Relaxed crystal structures

In2GeSe (P-4m2), relaxed in r2SCAN:
{"group": "P-4m2", "cell": {"a": 4.459, "c": 5.96}, "sites": [["Ge", "1a", 0, 0, 0], ["Se", "1c", 0.5, 0.5, 0.5], ["In", "2g", 0, 0.5, 0.2245]]}

BaGe2 (Pnma), relaxed in r2SCAN:
{"group": "Pnma", "cell": {"a": 9.287, "b": 6.878, "c": 11.762}, "sites": [["Ba", "4c", 0.0135, 0.25, 0.1914], ["Ba", "4c", 0.348, 0.25, 0.9053], ["Ge", "4c", 0.1959, 0.25, 0.4606], ["Ge", "4c", 0.4196, 0.25, 0.5906], ["Ge", "8d", 0.1929, 0.065, 0.6478]]}
